Relaxed structures from a DFT study of the reaction N-SiH3* + NH3 + NH3 → N-SiH2(NH2)* + H2 + NH3 (co-reactant's ligand exchange; following N-H* + SiH3(NiPr2) → N-SiH3* + HNiPr2; the grafted Si is bonded to one NH of the surface) on β-Si3N4(0001) with 6.0 NH2 and 6.0 NH per nm²

They can include metastable forms and reference structures, such as a clean host or a free molecule. Learned potentials proposed many of the starting structures, and made any amorphous part.

A slab (H53N71Si46), relaxed in r2SCAN+rVV10 with the first 60 atoms held:
170
Lattice="13.1581 0 0 -6.5791 11.3953 0 0 0 27.5" pbc="T T F"
H 10.907 0.976 6
H 6.859 1.361 6
H 1.971 1.461 6
H 4.328 4.775 6
H 0.28 5.159 6
H 8.55 5.26 6
H -2.251 8.573 6
H 6.859 8.958 6
H 1.971 9.058 6
H 4.546 1.866 6.36
H -0.657 2.727 6.36
H 9.269 3.005 6.359
H -2.033 5.664 6.36
H 5.922 6.525 6.36
H 2.689 6.803 6.359
H 4.546 9.463 6.36
H -0.657 10.323 6.36
H -3.89 10.602 6.359
N 8.772 0 7.197
Si 10.487 0.212 7.197
Si 7.731 1.379 7.197
Si 1.52 2.207 7.197
N -0.203 2.392 7.197
N 4.609 2.426 7.197
N 8.752 2.779 7.197
N 2.193 3.798 7.197
Si 3.908 4.011 7.197
Si 1.152 5.177 7.197
Si 8.099 6.006 7.197
N -1.97 6.225 7.197
N 6.376 6.191 7.197
N 2.173 6.577 7.197
N -4.386 7.597 7.197
Si -2.672 7.809 7.197
Si 7.731 8.975 7.197
Si 1.52 9.804 7.197
N -0.203 9.989 7.197
N 4.609 10.023 7.197
N -4.406 10.375 7.197
N 4.386 0 8.649
N 10.985 1.02 8.649
N 1.97 1.372 8.649
N 6.783 1.406 8.649
Si 5.059 1.591 8.649
Si -1.152 2.42 8.649
Si 9.251 3.586 8.649
N -2.193 3.799 8.649
N 4.406 4.818 8.649
N 0.203 5.205 8.649
N 8.549 5.171 8.649
Si -1.52 5.389 8.649
Si 5.427 6.218 8.649
Si 2.672 7.384 8.649
N 4.386 7.597 8.649
N -2.173 8.617 8.649
N 1.97 8.969 8.649
N 6.782 9.003 8.649
Si 5.059 9.188 8.649
Si -1.152 10.017 8.649
Si -3.908 11.183 8.649
Si 10.492 0.202 10.102
Si 7.737 1.391 10.104
Si 1.506 2.207 10.104
N -0.219 2.393 10.094
N 4.619 2.414 10.095
N 8.76 2.792 10.094
N 2.193 3.799 10.129
Si 3.914 3.998 10.102
Si 1.159 5.189 10.102
Si 8.085 6.005 10.102
N -1.964 6.211 10.093
N 6.36 6.191 10.095
N 2.183 6.591 10.097
N -4.386 7.596 10.131
Si -2.665 7.796 10.101
Si 7.739 8.986 10.101
Si 1.505 9.803 10.102
N -0.218 9.986 10.093
N 4.616 10.01 10.095
N -4.399 10.387 10.092
N 2.192 11.394 10.136
N 10.989 1.005 11.555
N 1.949 1.373 11.556
N 6.796 1.421 11.559
Si 5.074 1.582 11.556
Si -1.162 2.412 11.556
Si 9.246 3.601 11.556
N -2.194 3.8 11.645
N 4.412 4.802 11.558
N 0.216 5.228 11.556
N 8.525 5.173 11.558
Si -1.505 5.387 11.555
Si 5.418 6.207 11.556
Si 2.67 7.4 11.557
N -2.167 8.596 11.556
N 1.95 8.971 11.562
N 6.796 9.015 11.555
Si 5.078 9.186 11.553
Si -1.167 10.004 11.552
Si -3.914 11.199 11.552
N -2.195 11.392 11.639
N 4.388 7.599 11.653
N -0.156 2.432 12.933
N 4.55 2.438 12.936
N 8.756 2.723 12.937
N -2.025 6.248 12.935
N 6.418 6.222 12.944
N 2.193 6.516 12.947
N -0.16 10.027 12.93
N 4.565 10.058 12.933
N -4.395 10.312 12.93
Si 10.481 0.238 13.023
Si 7.72 1.367 13.027
Si 1.538 2.201 13.03
Si 3.892 4.01 13.01
Si 1.142 5.155 13.02
Si 8.115 6.005 13.022
Si -2.684 7.822 13.02
Si 7.726 8.96 13.018
Si 1.529 9.816 13.017
N 8.776 0.002 13.202
N 2.191 3.797 13.167
N 8.769 7.594 13.187
H 4.113 1.811 13.614
H 9.509 2.685 13.623
H -0.495 3.104 13.621
H -2.435 5.614 13.62
H 2.976 6.421 13.593
H 6.087 6.912 13.618
H 4.23 9.42 13.648
H -3.641 10.272 13.614
H -0.505 10.696 13.617
N 10.935 1.144 14.422
N 6.715 1.296 14.423
N 2.089 1.373 14.433
N 4.36 4.875 14.449
N 0.146 5.113 14.429
N 8.672 5.17 14.429
H 1.811 7.961 14.386
N -2.237 8.723 14.424
N 6.723 8.901 14.43
H 1.811 0.402 14.488
H 11.922 1.329 14.542
H 5.348 5.101 14.484
H -0.524 5.864 14.518
N 1.977 8.963 14.455
H 6.026 2.019 14.561
H 8.36 4.22 14.567
H -1.257 8.926 14.562
H 6.107 9.686 14.588
H 10.518 0.816 15.282
H 7.172 1.024 15.281
H 1.822 1.853 15.295
H 4.108 4.323 15.262
H 0.686 5.007 15.281
H 8.622 5.707 15.284
H -2.677 8.421 15.282
H 7.233 8.676 15.273
H 2.888 5.81 16.017
Si 2.342 9.635 15.98
H 3.774 10.024 16.132
H 1.549 10.851 16.302
H -0.185 3.105 16.374
N 0.682 2.868 16.844
N 2.314 5.671 16.848
H 1.175 3.748 16.995
H 1.806 6.537 16.991
H 2.056 8.638 17.047
H 2.962 5.601 17.626
H 0.434 2.498 17.754

A slab (H53N71Si46), relaxed in r2SCAN+rVV10 with the first 60 atoms held:
170
Lattice="13.1581 0 0 -6.5791 11.3953 0 0 0 27.5" pbc="T T F"
H 10.907 0.976 6
H 6.859 1.361 6
H 1.971 1.461 6
H 4.328 4.775 6
H 0.28 5.159 6
H 8.55 5.26 6
H -2.251 8.573 6
H 6.859 8.958 6
H 1.971 9.058 6
H 4.546 1.866 6.36
H -0.657 2.727 6.36
H 9.269 3.005 6.359
H -2.033 5.664 6.36
H 5.922 6.525 6.36
H 2.689 6.803 6.359
H 4.546 9.463 6.36
H -0.657 10.323 6.36
H -3.89 10.602 6.359
N 8.772 0 7.197
Si 10.487 0.212 7.197
Si 7.731 1.379 7.197
Si 1.52 2.207 7.197
N -0.203 2.392 7.197
N 4.609 2.426 7.197
N 8.752 2.779 7.197
N 2.193 3.798 7.197
Si 3.908 4.011 7.197
Si 1.152 5.177 7.197
Si 8.099 6.006 7.197
N -1.97 6.225 7.197
N 6.376 6.191 7.197
N 2.173 6.577 7.197
N -4.386 7.597 7.197
Si -2.672 7.809 7.197
Si 7.731 8.975 7.197
Si 1.52 9.804 7.197
N -0.203 9.989 7.197
N 4.609 10.023 7.197
N -4.406 10.375 7.197
N 4.386 0 8.649
N 10.985 1.02 8.649
N 1.97 1.372 8.649
N 6.783 1.406 8.649
Si 5.059 1.591 8.649
Si -1.152 2.42 8.649
Si 9.251 3.586 8.649
N -2.193 3.799 8.649
N 4.406 4.818 8.649
N 0.203 5.205 8.649
N 8.549 5.171 8.649
Si -1.52 5.389 8.649
Si 5.427 6.218 8.649
Si 2.672 7.384 8.649
N 4.386 7.597 8.649
N -2.173 8.617 8.649
N 1.97 8.969 8.649
N 6.782 9.003 8.649
Si 5.059 9.188 8.649
Si -1.152 10.017 8.649
Si -3.908 11.183 8.649
Si 10.492 0.2 10.102
Si 7.738 1.39 10.103
Si 1.505 2.208 10.102
N -0.219 2.393 10.094
N 4.617 2.413 10.094
N 8.759 2.792 10.094
N 2.193 3.799 10.133
Si 3.915 3.999 10.101
Si 1.159 5.189 10.101
Si 8.087 6.007 10.102
N -1.961 6.212 10.095
N 6.361 6.191 10.094
N 2.182 6.591 10.095
N -4.385 7.597 10.132
Si -2.664 7.798 10.103
Si 7.738 8.987 10.102
Si 1.505 9.804 10.102
N -0.22 9.988 10.094
N 4.617 10.009 10.095
N -4.399 10.39 10.095
N 2.192 11.394 10.131
N 4.384 0.001 11.645
N 10.989 1 11.553
N 1.953 1.378 11.556
N 6.794 1.421 11.555
Si 5.076 1.586 11.554
Si -1.166 2.405 11.554
Si 9.245 3.6 11.556
N -2.193 3.798 11.65
N 4.414 4.801 11.556
N 0.215 5.222 11.558
N 8.533 5.176 11.556
Si -1.507 5.385 11.556
Si 5.42 6.208 11.556
Si 2.672 7.402 11.554
N -2.167 8.6 11.558
N 1.948 8.97 11.559
N 6.797 9.016 11.557
Si 5.077 9.188 11.557
Si -1.164 10.008 11.557
Si -3.913 11.199 11.556
N 4.39 7.599 11.652
N -0.15 2.427 12.928
N 4.561 2.449 12.935
N 8.751 2.727 12.937
N -2.018 6.25 12.94
N 6.424 6.22 12.94
N 2.197 6.511 12.939
N -0.158 10.03 12.935
N 4.568 10.061 12.937
N -4.406 10.325 12.94
Si 10.476 0.238 13.03
Si 7.716 1.367 13.026
Si 1.541 2.209 13.02
Si 3.903 4.02 13.017
Si 1.149 5.156 13.012
Si 8.12 6.007 13.02
Si -2.68 7.826 13.022
Si 7.724 8.962 13.021
Si 1.534 9.817 13.018
N 8.771 0.005 13.185
N 2.198 3.799 13.186
N -4.385 7.598 13.187
H 4.157 1.815 13.623
H 9.512 2.675 13.614
H -0.508 3.075 13.625
H -2.446 5.619 13.617
H 2.985 6.408 13.582
H 6.087 6.903 13.618
H 4.206 9.427 13.645
H -3.649 10.281 13.621
H -0.492 10.708 13.622
H 1.855 7.938 14.311
N 10.913 1.145 14.411
N 6.723 1.293 14.434
N 2.092 1.382 14.433
N 4.342 4.929 14.423
N 0.154 5.132 14.44
N 8.685 5.171 14.423
N -2.238 8.728 14.426
N 2.008 8.938 14.424
N 6.723 8.894 14.431
H 8.399 4.209 14.544
H 5.322 5.141 14.547
H -0.499 5.906 14.5
H 1.786 0.432 14.58
H 11.88 1.348 14.603
H 6.059 2.044 14.555
H -1.263 8.954 14.56
H 6.083 9.659 14.591
H 10.32 1.12 15.231
H 7.277 1.154 15.272
H 2.062 1.926 15.284
H 3.923 4.6 15.281
H 0.726 5.098 15.277
H 8.633 5.693 15.286
H -2.671 8.42 15.285
H 7.218 8.651 15.278
H -1.036 3.691 15.925
Si 2.211 9.505 16.026
H 3.497 10.229 16.223
H 1.127 10.42 16.484
N 8.978 2.123 16.826
H -0.711 2.339 16.773
H 8.27 2.847 16.756
N -1.219 3.216 16.807
H 9.879 2.599 16.915
H 2.214 8.322 16.93
H -0.78 3.773 17.531
H 8.808 1.643 17.702

A slab (H53N71Si46), relaxed in r2SCAN+rVV10 with the first 60 atoms held:
170
Lattice="13.1581 0 0 -6.5791 11.3953 0 0 0 27.5" pbc="T T F"
H 10.907 0.976 6
H 6.859 1.361 6
H 1.971 1.461 6
H 4.328 4.775 6
H 0.28 5.159 6
H 8.55 5.26 6
H -2.251 8.573 6
H 6.859 8.958 6
H 1.971 9.058 6
H 4.546 1.866 6.36
H -0.657 2.727 6.36
H 9.269 3.005 6.359
H -2.033 5.664 6.36
H 5.922 6.525 6.36
H 2.689 6.803 6.359
H 4.546 9.463 6.36
H -0.657 10.323 6.36
H -3.89 10.602 6.359
N 8.772 0 7.197
Si 10.487 0.212 7.197
Si 7.731 1.379 7.197
Si 1.52 2.207 7.197
N -0.203 2.392 7.197
N 4.609 2.426 7.197
N 8.752 2.779 7.197
N 2.193 3.798 7.197
Si 3.908 4.011 7.197
Si 1.152 5.177 7.197
Si 8.099 6.006 7.197
N -1.97 6.225 7.197
N 6.376 6.191 7.197
N 2.173 6.577 7.197
N -4.386 7.597 7.197
Si -2.672 7.809 7.197
Si 7.731 8.975 7.197
Si 1.52 9.804 7.197
N -0.203 9.989 7.197
N 4.609 10.023 7.197
N -4.406 10.375 7.197
N 4.386 0 8.649
N 10.985 1.02 8.649
N 1.97 1.372 8.649
N 6.783 1.406 8.649
Si 5.059 1.591 8.649
Si -1.152 2.42 8.649
Si 9.251 3.586 8.649
N -2.193 3.799 8.649
N 4.406 4.818 8.649
N 0.203 5.205 8.649
N 8.549 5.171 8.649
Si -1.52 5.389 8.649
Si 5.427 6.218 8.649
Si 2.672 7.384 8.649
N 4.386 7.597 8.649
N -2.173 8.617 8.649
N 1.97 8.969 8.649
N 6.782 9.003 8.649
Si 5.059 9.188 8.649
Si -1.152 10.017 8.649
Si -3.908 11.183 8.649
Si 10.493 0.201 10.104
Si 7.738 1.388 10.103
Si 1.504 2.209 10.102
N -0.221 2.393 10.096
N 4.617 2.413 10.095
N 8.76 2.792 10.097
N 2.192 3.799 10.132
Si 3.913 3.998 10.101
Si 1.159 5.19 10.102
Si 8.087 6.008 10.1
N -1.961 6.212 10.095
N 6.362 6.188 10.094
N 2.181 6.592 10.096
N -4.384 7.598 10.129
Si -2.664 7.798 10.102
Si 7.74 8.987 10.101
Si 1.506 9.804 10.104
N -0.219 9.988 10.094
N 4.617 10.01 10.092
N -4.399 10.39 10.094
N 2.193 11.394 10.13
Si 5.077 9.181 11.548
N 4.384 0.002 11.645
N 10.989 0.999 11.56
N 1.949 1.378 11.557
N 6.797 1.418 11.556
Si 5.078 1.587 11.555
Si -1.167 2.405 11.558
Si 9.246 3.604 11.556
N 4.412 4.799 11.556
N 0.217 5.224 11.558
N 8.536 5.181 11.555
Si -1.505 5.388 11.557
Si 5.416 6.204 11.553
Si 2.668 7.403 11.556
N 4.387 7.594 11.646
N -2.169 8.602 11.556
N 1.947 8.972 11.563
N 6.797 9.011 11.553
Si -1.164 10.009 11.555
Si -3.913 11.201 11.555
N -2.193 3.8 11.654
N -0.156 2.437 12.938
N 4.564 2.45 12.938
N 8.735 2.737 12.936
N 6.421 6.22 12.936
N -2.02 6.255 12.937
N 2.19 6.517 12.944
N -0.159 10.027 12.932
N 4.569 10.05 12.921
N -4.408 10.327 12.937
Si 10.481 0.222 13.037
Si 7.718 1.365 13.027
Si 1.538 2.21 13.02
Si 3.901 4.02 13.018
Si 1.147 5.16 13.018
Si 8.115 6.014 13.014
Si -2.682 7.831 13.021
Si 7.721 8.966 13.02
Si 1.533 9.819 13.025
N 8.773 0.007 13.178
N 2.196 3.799 13.185
N -4.388 7.602 13.185
H 4.16 1.816 13.626
H -0.478 3.138 13.605
H -2.425 5.623 13.625
H 2.973 6.422 13.593
H 6.078 6.899 13.615
H -3.655 10.288 13.623
H -0.504 10.69 13.627
H 9.396 2.823 13.701
H 4.277 9.42 13.661
N 6.728 1.294 14.437
N 2.093 1.378 14.43
N 4.34 4.928 14.424
N 0.141 5.101 14.426
N 8.659 5.189 14.441
H 1.817 7.959 14.354
N -2.238 8.729 14.427
N 6.723 8.901 14.432
N 11.001 0.943 14.5
H 11.905 1.396 14.466
H -0.508 5.866 14.546
N 1.98 8.959 14.45
H 1.772 0.431 14.568
H 6.071 2.047 14.579
H 8.288 4.264 14.611
H 5.32 5.137 14.551
H -1.258 8.929 14.57
H 6.106 9.68 14.616
H 10.34 1.484 15.052
H 7.253 1.094 15.279
H 2.029 1.918 15.281
H 3.92 4.595 15.281
H 0.652 4.924 15.281
H 8.581 5.761 15.272
H -2.68 8.422 15.282
H 7.218 8.631 15.271
Si 2.439 9.508 16.004
H 10.026 3.705 16.23
H 3.917 9.569 16.203
H 1.91 10.863 16.308
N 9.564 2.834 16.468
H 11.506 0.404 16.635
H 8.731 3.079 16.991
H 1.914 8.563 17.028
H 10.18 2.317 17.098
N 11.619 0.733 17.594
H 12.606 0.926 17.725
H 4.818 11.347 18.199

A slab (H53N71Si46), relaxed in r2SCAN+rVV10 with the first 60 atoms held:
170
Lattice="13.1581 0 0 -6.5791 11.3953 0 0 0 27.5" pbc="T T F"
H 10.907 0.976 6
H 6.859 1.361 6
H 1.971 1.461 6
H 4.328 4.775 6
H 0.28 5.159 6
H 8.55 5.26 6
H -2.251 8.573 6
H 6.859 8.958 6
H 1.971 9.058 6
H 4.546 1.866 6.36
H -0.657 2.727 6.36
H 9.268 3.005 6.359
H -2.033 5.664 6.36
H 5.922 6.525 6.36
H 2.69 6.803 6.359
H 4.546 9.463 6.36
H -0.657 10.323 6.36
H -3.89 10.602 6.359
N 8.772 0 7.197
Si 10.487 0.212 7.197
Si 7.731 1.378 7.197
Si 1.52 2.207 7.197
N -0.203 2.392 7.197
N 4.609 2.426 7.197
N 8.752 2.779 7.197
N 2.193 3.798 7.197
Si 3.908 4.011 7.197
Si 1.152 5.177 7.197
Si 8.099 6.006 7.197
N -1.97 6.225 7.197
N 6.376 6.19 7.197
N 2.173 6.577 7.197
N -4.386 7.597 7.197
Si -2.672 7.809 7.197
Si 7.731 8.975 7.197
Si 1.52 9.804 7.197
N -0.203 9.989 7.197
N 4.609 10.023 7.197
N -4.406 10.375 7.197
N 4.386 0 8.649
N 10.985 1.02 8.649
N 1.97 1.372 8.649
N 6.782 1.406 8.649
Si 5.059 1.591 8.649
Si -1.152 2.42 8.649
Si 9.251 3.586 8.649
N -2.193 3.798 8.649
N 4.406 4.818 8.649
N 0.203 5.205 8.649
N 8.549 5.171 8.649
Si -1.52 5.39 8.649
Si 5.427 6.218 8.649
Si 2.672 7.384 8.649
N 4.386 7.597 8.649
N -2.173 8.617 8.649
N 1.97 8.969 8.649
N 6.782 9.003 8.649
Si 5.059 9.188 8.649
Si -1.152 10.017 8.649
Si -3.908 11.183 8.649
N 8.772 -0.001 10.135
Si 10.493 0.201 10.103
Si 7.738 1.391 10.103
Si 1.506 2.209 10.101
N -0.219 2.392 10.095
N 4.619 2.413 10.097
N 8.76 2.792 10.096
N 2.193 3.799 10.132
Si 3.915 3.999 10.103
Si 1.158 5.189 10.102
Si 8.086 6.007 10.102
N -1.962 6.212 10.094
N 6.36 6.19 10.095
N 2.182 6.59 10.095
N -4.387 7.597 10.123
Si -2.666 7.798 10.101
Si 7.738 8.986 10.102
Si 1.505 9.804 10.101
N -0.218 9.99 10.094
N 4.615 10.01 10.096
N -4.4 10.39 10.095
N 4.385 0.001 11.65
N 10.989 1.003 11.558
N 1.954 1.378 11.556
N 6.797 1.418 11.559
Si 5.077 1.585 11.557
Si -1.167 2.411 11.555
Si 9.243 3.604 11.558
N -2.195 3.801 11.649
N 4.412 4.801 11.558
N 0.216 5.221 11.557
N 8.531 5.176 11.555
Si -1.506 5.389 11.558
Si 5.421 6.206 11.56
Si 2.672 7.399 11.553
N -2.168 8.6 11.55
N 1.952 8.97 11.556
N 6.794 9.019 11.556
Si 5.077 9.186 11.557
Si -1.166 10.004 11.553
Si -3.912 11.197 11.556
N 4.389 7.597 11.652
N -0.158 2.432 12.934
N 4.564 2.452 12.94
N 8.749 2.728 12.941
N 6.424 6.217 12.942
N -2.009 6.259 12.939
N 2.191 6.514 12.941
N -0.156 10.02 12.929
N 4.565 10.054 12.939
N -4.41 10.331 12.941
Si 10.479 0.233 13.027
Si 7.722 1.365 13.025
Si 1.534 2.213 13.012
Si 3.9 4.024 13.021
Si 1.144 5.159 13.019
Si 8.122 6.014 13.019
Si -2.681 7.83 13.02
Si 7.722 8.962 13.022
Si 1.533 9.811 13.013
N 2.195 3.798 13.185
N -4.385 7.603 13.153
N 2.194 11.394 13.201
H 4.173 1.82 13.635
H 9.499 2.694 13.63
H -0.495 3.112 13.614
H -2.429 5.631 13.625
H 2.98 6.411 13.583
H 6.094 6.898 13.626
H 4.213 9.418 13.649
H -3.65 10.275 13.619
H -0.511 10.672 13.625
H 1.843 7.93 14.312
N 10.922 1.147 14.422
N 6.724 1.292 14.435
N 2.052 1.368 14.444
N 4.331 4.936 14.424
N 0.146 5.099 14.428
N 8.694 5.205 14.433
N -2.266 8.73 14.425
N 1.998 8.931 14.425
N 6.753 8.88 14.449
H 1.683 0.426 14.523
H 11.901 1.366 14.537
H -0.531 5.839 14.547
H 6.083 2.056 14.593
H 8.372 4.266 14.611
H 5.307 5.156 14.564
H 6.116 9.646 14.618
H -1.294 8.871 14.654
H -2.848 8.565 15.237
H 10.515 0.81 15.284
H 7.222 1.046 15.28
H 1.834 1.898 15.28
H 3.886 4.639 15.281
H 0.649 4.92 15.286
H 8.672 5.776 15.267
H 7.326 8.695 15.269
H 3.672 0.45 15.713
Si 2.144 9.517 16.02
H -1.564 11.017 16.061
H 3.404 10.282 16.245
H 1.037 10.435 16.429
N -2.424 11.365 16.472
H 2.141 8.364 16.958
H -3.681 9.719 16.984
H 4.433 0.687 17.134
N -4.25 8.869 17.064
H -5.1 9.137 17.549
H -3.757 8.25 17.698

A slab (H48N70Si46), relaxed in r2SCAN+rVV10 with the first 60 atoms held:
164
Lattice="13.1581 0 0 -6.5791 11.3953 0 0 0 27.5" pbc="T T F"
H 10.907 0.976 6
H 6.859 1.361 6
H 1.971 1.461 6
H 4.328 4.775 6
H 0.28 5.159 6
H 8.55 5.26 6
H -2.251 8.573 6
H 6.859 8.958 6
H 1.971 9.058 6
H 4.546 1.866 6.36
H -0.657 2.727 6.36
H 9.269 3.005 6.359
H -2.033 5.664 6.36
H 5.922 6.525 6.36
H 2.689 6.803 6.359
H 4.546 9.463 6.36
H -0.657 10.323 6.36
H -3.89 10.602 6.359
N 8.772 0 7.197
Si 10.487 0.212 7.197
Si 7.731 1.379 7.197
Si 1.52 2.207 7.197
N -0.203 2.392 7.197
N 4.609 2.426 7.197
N 8.752 2.779 7.197
N 2.193 3.798 7.197
Si 3.908 4.011 7.197
Si 1.152 5.177 7.197
Si 8.099 6.006 7.197
N -1.97 6.225 7.197
N 6.376 6.191 7.197
N 2.173 6.577 7.197
N -4.386 7.597 7.197
Si -2.672 7.809 7.197
Si 7.731 8.975 7.197
Si 1.52 9.804 7.197
N -0.203 9.989 7.197
N 4.609 10.023 7.197
N -4.406 10.375 7.197
N 4.386 0 8.649
N 10.985 1.02 8.649
N 1.97 1.372 8.649
N 6.783 1.406 8.649
Si 5.059 1.591 8.649
Si -1.152 2.42 8.649
Si 9.251 3.586 8.649
N -2.193 3.799 8.649
N 4.406 4.818 8.649
N 0.203 5.205 8.649
N 8.549 5.171 8.649
Si -1.52 5.389 8.649
Si 5.427 6.218 8.649
Si 2.672 7.384 8.649
N 4.386 7.597 8.649
N -2.173 8.617 8.649
N 1.97 8.969 8.649
N 6.782 9.003 8.649
Si 5.059 9.188 8.649
Si -1.152 10.017 8.649
Si -3.908 11.183 8.649
Si 10.494 0.201 10.105
Si 7.738 1.388 10.102
Si 1.504 2.208 10.102
N -0.221 2.392 10.097
N 4.619 2.414 10.095
N 8.76 2.791 10.093
N 2.193 3.798 10.131
Si 3.915 3.998 10.102
Si 1.16 5.189 10.101
Si 8.086 6.008 10.1
N -1.962 6.211 10.095
N 6.361 6.19 10.094
N 2.182 6.591 10.095
N -4.385 7.597 10.129
Si -2.664 7.797 10.102
Si 7.739 8.987 10.1
Si 1.506 9.803 10.105
N -0.219 9.989 10.092
N 4.618 10.01 10.095
N -4.399 10.389 10.094
N 2.194 11.394 10.132
Si 9.245 3.603 11.55
N 4.384 0.004 11.642
N 10.989 1 11.563
N 1.947 1.375 11.557
N 6.798 1.42 11.557
Si 5.079 1.588 11.557
Si -1.165 2.405 11.56
N 4.412 4.8 11.557
N 0.217 5.219 11.556
N 8.534 5.177 11.554
Si -1.504 5.385 11.556
Si 5.417 6.205 11.555
Si 2.669 7.403 11.556
N 4.388 7.596 11.649
N -2.167 8.6 11.555
N 1.947 8.972 11.564
N 6.798 9.011 11.555
Si 5.078 9.183 11.553
Si -1.166 10.009 11.55
Si -3.912 11.2 11.554
N 10.964 3.798 11.653
N -0.159 2.431 12.944
N 4.567 2.452 12.939
N 8.741 2.727 12.929
N 6.424 6.22 12.937
N -2.016 6.251 12.936
N 2.189 6.511 12.937
N -0.162 10.033 12.925
N 4.572 10.054 12.93
N -4.398 10.319 12.934
Si 10.475 0.222 13.034
Si 7.718 1.357 13.028
Si 1.538 2.206 13.022
Si 3.9 4.021 13.019
Si 1.147 5.157 13.017
Si 8.119 6.009 13.017
Si -2.675 7.826 13.021
Si 7.731 8.958 13.015
Si 1.527 9.807 13.033
N 2.195 3.795 13.183
N -4.38 7.595 13.185
N 2.193 11.394 13.193
H 4.16 1.819 13.626
H 9.453 2.785 13.648
H -0.471 3.149 13.599
H -2.42 5.618 13.625
H 2.965 6.43 13.596
H 6.082 6.891 13.623
H -3.642 10.278 13.617
H -0.516 10.686 13.622
H 4.263 9.429 13.67
H 1.773 7.941 14.348
N 6.737 1.299 14.437
N 2.1 1.371 14.426
N 4.336 4.932 14.424
N 0.144 5.093 14.424
N 8.664 5.17 14.432
N -2.229 8.725 14.426
N 6.735 8.908 14.433
N 10.979 0.977 14.498
H 11.861 1.465 14.521
N 1.948 8.937 14.453
H 1.787 0.419 14.552
H 6.066 2.028 14.619
H 8.272 4.253 14.596
H 5.317 5.132 14.559
H -0.51 5.852 14.553
H -1.247 8.921 14.564
H 6.121 9.7 14.568
H 10.299 1.364 15.133
H 7.161 0.929 15.276
H 2.022 1.898 15.284
H 3.904 4.613 15.28
H 0.648 4.902 15.278
H 8.628 5.73 15.273
H -2.662 8.41 15.283
H 7.263 8.723 15.276
H 4.434 10.615 15.924
Si 2.38 9.469 16.029
H 4.686 9.022 16.342
H 1.671 10.74 16.337
N 4.031 9.791 16.361
H 1.955 8.389 16.957
